Relaxed structures from a DFT study of SiCl2(CH3)2 adsorbed on W(110)

They can include metastable forms and reference structures, such as a clean host or a free molecule. Learned potentials proposed many of the starting structures, and made any amorphous part.

A slab (C2Cl2H6SiW64), relaxed in rev-vdW-DF2 with the first 32 atoms held:
75
Lattice="10.9878 0 0 -3.6626 10.3594 0 0 0 25" pbc="T T F"
W 0 0 6
W 2.747 0 6
W 5.494 0 6
W 8.241 0 6
W -0.916 2.59 6
W 1.831 2.59 6
W 4.578 2.59 6
W 7.325 2.59 6
W -1.831 5.18 6
W 0.916 5.18 6
W 3.663 5.18 6
W 6.41 5.18 6
W -2.747 7.769 6
W 0 7.769 6
W 2.747 7.769 6
W 5.494 7.769 6
W 0.916 1.295 8.243
W 3.663 1.295 8.243
W 6.41 1.295 8.243
W 9.156 1.295 8.243
W 0 3.885 8.243
W 2.747 3.885 8.243
W 5.494 3.885 8.243
W 8.241 3.885 8.243
W -0.916 6.475 8.243
W 1.831 6.475 8.243
W 4.578 6.475 8.243
W 7.325 6.475 8.243
W -1.831 9.064 8.243
W 0.916 9.064 8.243
W 3.663 9.064 8.243
W 6.41 9.064 8.243
W 0.001 -0.001 10.489
W 2.747 0 10.483
W 5.493 0.001 10.489
W 8.241 0 10.493
W -0.914 2.592 10.492
W 1.825 2.594 10.492
W 4.579 2.59 10.483
W 7.324 2.59 10.489
W -1.827 5.174 10.489
W 0.915 5.181 10.494
W 3.657 5.184 10.492
W 6.41 5.179 10.483
W -2.748 7.77 10.482
W 0.007 7.767 10.489
W 2.745 7.768 10.492
W 5.495 7.769 10.489
W 0.913 1.275 12.645
W 2.765 3.872 12.631
W 8.225 3.88 12.647
W -0.929 6.484 12.63
W 4.596 6.483 12.645
W 0.915 9.081 12.647
W 3.659 1.294 12.658
W 6.407 1.297 12.66
W 9.149 1.285 12.657
W -0.005 3.884 12.715
W 5.494 3.888 12.658
W 1.83 6.479 12.715
W 7.327 6.474 12.657
W -1.83 9.063 12.657
W 3.669 9.075 12.657
W 6.413 9.062 12.662
Cl 0.075 3.698 15.447
Cl 2.03 6.468 15.448
H -1.39 6.822 15.417
C -1.063 6.577 16.443
Si 0.446 5.511 16.459
H -1.892 6.056 16.947
H -0.856 7.523 16.966
H 1.989 4.418 18.049
C 1.096 5.051 18.137
H 0.329 4.5 18.701
H 1.361 5.958 18.7

A slab (C2Cl2H6SiW64), relaxed in rev-vdW-DF2 with the first 32 atoms held:
75
Lattice="10.9878 0 0 -3.6626 10.3594 0 0 0 25" pbc="T T F"
W 0 0 6
W 2.747 0 6
W 5.494 0 6
W 8.241 0 6
W -0.916 2.59 6
W 1.831 2.59 6
W 4.578 2.59 6
W 7.325 2.59 6
W -1.831 5.18 6
W 0.916 5.18 6
W 3.663 5.18 6
W 6.41 5.18 6
W -2.747 7.769 6
W 0 7.769 6
W 2.747 7.769 6
W 5.494 7.769 6
W 0.916 1.295 8.243
W 3.663 1.295 8.243
W 6.41 1.295 8.243
W 9.156 1.295 8.243
W 0 3.885 8.243
W 2.747 3.885 8.243
W 5.494 3.885 8.243
W 8.241 3.885 8.243
W -0.916 6.475 8.243
W 1.831 6.475 8.243
W 4.578 6.475 8.243
W 7.325 6.475 8.243
W -1.831 9.064 8.243
W 0.916 9.064 8.243
W 3.663 9.064 8.243
W 6.41 9.064 8.243
W 0.002 0 10.489
W 2.742 0.005 10.488
W 5.494 -0.001 10.487
W 8.24 0.001 10.487
W -0.907 2.588 10.495
W 1.822 2.592 10.498
W 4.579 2.59 10.485
W 7.324 2.591 10.484
W -1.825 5.175 10.488
W 0.914 5.179 10.49
W 3.663 5.178 10.49
W 6.409 5.181 10.488
W -2.747 7.767 10.483
W 0 7.771 10.483
W 2.746 7.768 10.492
W 5.495 7.771 10.493
W 3.678 1.302 12.643
W 9.138 1.28 12.639
W 2.769 3.9 12.641
W 8.226 3.88 12.641
W -0.914 6.49 12.641
W 1.84 6.49 12.65
W -1.831 9.047 12.639
W 0.909 1.28 12.704
W 6.409 1.294 12.659
W 0.003 3.898 12.711
W 5.498 3.887 12.661
W 4.582 6.476 12.667
W 7.327 6.47 12.659
W 0.916 9.07 12.659
W 3.661 9.066 12.666
W 6.403 9.051 12.651
H 8.74 1.676 15.438
Cl 1.162 1.043 15.466
Cl 0.04 4.19 15.457
C 9.135 1.747 16.467
Si -0.111 2.363 16.494
H 9.078 0.749 16.927
H 8.487 2.44 17.026
H 1.66 2.996 18.095
C 0.627 2.632 18.176
H 0.629 1.689 18.742
H 0.035 3.373 18.735

A slab (C2Cl2H6SiW64), relaxed in rev-vdW-DF2 with the first 32 atoms held:
75
Lattice="10.9878 0 0 -3.6626 10.3594 0 0 0 25" pbc="T T F"
W 0 0 6
W 2.747 0 6
W 5.494 0 6
W 8.241 0 6
W -0.916 2.59 6
W 1.831 2.59 6
W 4.578 2.59 6
W 7.325 2.59 6
W -1.831 5.18 6
W 0.916 5.18 6
W 3.663 5.18 6
W 6.41 5.18 6
W -2.747 7.769 6
W 0 7.769 6
W 2.747 7.769 6
W 5.494 7.769 6
W 0.916 1.295 8.243
W 3.663 1.295 8.243
W 6.41 1.295 8.243
W 9.156 1.295 8.243
W 0 3.885 8.243
W 2.747 3.885 8.243
W 5.494 3.885 8.243
W 8.241 3.885 8.243
W -0.916 6.475 8.243
W 1.831 6.475 8.243
W 4.578 6.475 8.243
W 7.325 6.475 8.243
W -1.831 9.064 8.243
W 0.916 9.064 8.243
W 3.663 9.064 8.243
W 6.41 9.064 8.243
W 0 0 10.491
W 2.748 0.002 10.492
W 5.495 -0.001 10.488
W 8.241 0.001 10.485
W -0.916 2.588 10.485
W 1.83 2.59 10.488
W 4.58 2.592 10.492
W 7.316 2.596 10.493
W -1.829 5.179 10.487
W 0.917 5.18 10.486
W 3.671 5.173 10.493
W 6.408 5.179 10.49
W -2.748 7.768 10.49
W 0 7.77 10.491
W 2.746 7.769 10.484
W 5.493 7.772 10.486
W 3.653 1.281 12.649
W 6.408 1.277 12.643
W 2.732 3.879 12.644
W 8.257 3.889 12.64
W 4.58 6.49 12.641
W 7.333 6.486 12.649
W 0.91 1.292 12.659
W 9.154 1.295 12.657
W 0 3.885 12.658
W 5.494 3.89 12.736
W -0.91 6.476 12.658
W 1.833 6.474 12.656
W -1.832 9.063 12.665
W 0.915 9.058 12.66
W 3.662 9.063 12.656
W 6.408 9.068 12.659
Cl 5.444 3.596 15.4
H 7.414 6.599 15.462
H 4.261 6.872 15.521
H 8.189 5.257 16.355
C 7.402 6.023 16.404
C 4.279 6.408 16.523
Si 5.734 5.279 16.703
H 3.334 5.867 16.672
H 7.637 6.72 17.224
H 4.349 7.216 17.268
Cl 5.702 4.388 18.566

A slab (C2Cl2H6SiW64), relaxed in rev-vdW-DF2 with the first 32 atoms held:
75
Lattice="10.9878 0 0 -3.6626 10.3594 0 0 0 25" pbc="T T F"
W 0 0 6
W 2.747 0 6
W 5.494 0 6
W 8.241 0 6
W -0.916 2.59 6
W 1.831 2.59 6
W 4.578 2.59 6
W 7.325 2.59 6
W -1.831 5.18 6
W 0.916 5.18 6
W 3.663 5.18 6
W 6.41 5.18 6
W -2.747 7.769 6
W 0 7.769 6
W 2.747 7.769 6
W 5.494 7.769 6
W 0.916 1.295 8.243
W 3.663 1.295 8.243
W 6.41 1.295 8.243
W 9.156 1.295 8.243
W 0 3.885 8.243
W 2.747 3.885 8.243
W 5.494 3.885 8.243
W 8.241 3.885 8.243
W -0.916 6.475 8.243
W 1.831 6.475 8.243
W 4.578 6.475 8.243
W 7.325 6.475 8.243
W -1.831 9.064 8.243
W 0.916 9.064 8.243
W 3.663 9.064 8.243
W 6.41 9.064 8.243
W 0.001 0.002 10.491
W 5.494 0.001 10.486
W 8.241 0 10.491
W 1.833 2.592 10.492
W 4.57 2.596 10.494
W 7.325 2.589 10.485
W 10.071 2.59 10.488
W -1.83 5.18 10.486
W 0.924 5.173 10.494
W 3.662 5.178 10.488
W 6.412 5.179 10.486
W -2.747 7.769 10.491
W -0.001 7.769 10.485
W 2.746 7.771 10.486
W 5.494 7.769 10.489
W -0.915 10.358 10.488
W 0.904 1.278 12.645
W 3.662 1.276 12.645
W -0.017 3.877 12.644
W 5.507 3.893 12.643
W 1.834 6.49 12.642
W 4.588 6.488 12.646
W 6.408 1.297 12.657
W 9.15 1.292 12.66
W 2.747 3.884 12.734
W 8.24 3.885 12.656
W -0.913 6.473 12.658
W 7.33 6.476 12.659
W -1.832 9.058 12.66
W 0.916 9.063 12.657
W 3.662 9.069 12.658
W 6.408 9.062 12.666
Cl 2.507 3.581 15.39
H 5.758 4.83 15.529
H 3.333 6.942 15.56
C 5.424 4.465 16.515
H 5.638 3.389 16.583
C 3.06 6.558 16.558
H 1.969 6.639 16.673
Si 3.621 4.807 16.759
H 6.006 4.99 17.289
H 3.543 7.191 17.317
Cl 3.012 4.078 18.593

A slab (C2Cl2H6SiW64), relaxed in rev-vdW-DF2 with the first 32 atoms held:
75
Lattice="10.9878 0 0 -3.6626 10.3594 0 0 0 25" pbc="T T F"
W 0 0 6
W 2.747 0 6
W 5.494 0 6
W 8.241 0 6
W -0.916 2.59 6
W 1.831 2.59 6
W 4.578 2.59 6
W 7.325 2.59 6
W -1.831 5.18 6
W 0.916 5.18 6
W 3.663 5.18 6
W 6.41 5.18 6
W -2.747 7.769 6
W 0 7.769 6
W 2.747 7.769 6
W 5.494 7.769 6
W 0.916 1.295 8.243
W 3.663 1.295 8.243
W 6.41 1.295 8.243
W 9.156 1.295 8.243
W 0 3.885 8.243
W 2.747 3.885 8.243
W 5.494 3.885 8.243
W 8.241 3.885 8.243
W -0.916 6.475 8.243
W 1.831 6.475 8.243
W 4.578 6.475 8.243
W 7.325 6.475 8.243
W -1.831 9.064 8.243
W 0.916 9.064 8.243
W 3.663 9.064 8.243
W 6.41 9.064 8.243
W 0.001 -0.001 10.494
W 2.742 0.005 10.489
W 5.494 0 10.482
W -0.91 2.586 10.492
W 1.83 2.588 10.492
W 4.58 2.59 10.489
W 7.325 2.59 10.483
W -1.832 5.18 10.483
W 0.915 5.181 10.489
W 3.663 5.18 10.493
W 6.41 5.178 10.489
W 0.001 7.769 10.482
W 2.746 7.77 10.489
W 5.495 7.771 10.492
W 8.234 7.772 10.489
W 4.584 10.355 10.492
W 3.678 1.3 12.646
W 9.138 1.308 12.631
W 0.002 3.904 12.645
W 7.326 6.458 12.646
W -1.818 9.055 12.63
W 3.645 9.056 12.644
W 0.92 1.296 12.714
W 6.41 1.292 12.658
W 2.754 3.895 12.657
W 5.497 3.883 12.66
W 8.244 3.885 12.658
W -0.917 6.476 12.657
W 1.827 6.477 12.662
W 4.571 6.464 12.657
W 0.913 9.065 12.657
W 6.411 9.06 12.715
Cl 0.847 1.48 15.446
H -1.339 8.718 15.409
Cl 6.211 9.069 15.445
C -1.68 8.955 16.432
Si -3.187 10.022 16.45
H -1.895 8.005 16.946
H -0.857 9.47 16.953
H 9.926 0.751 18.046
C 10.819 0.118 18.131
H 0.601 0.667 18.694
H 6.893 9.569 18.692
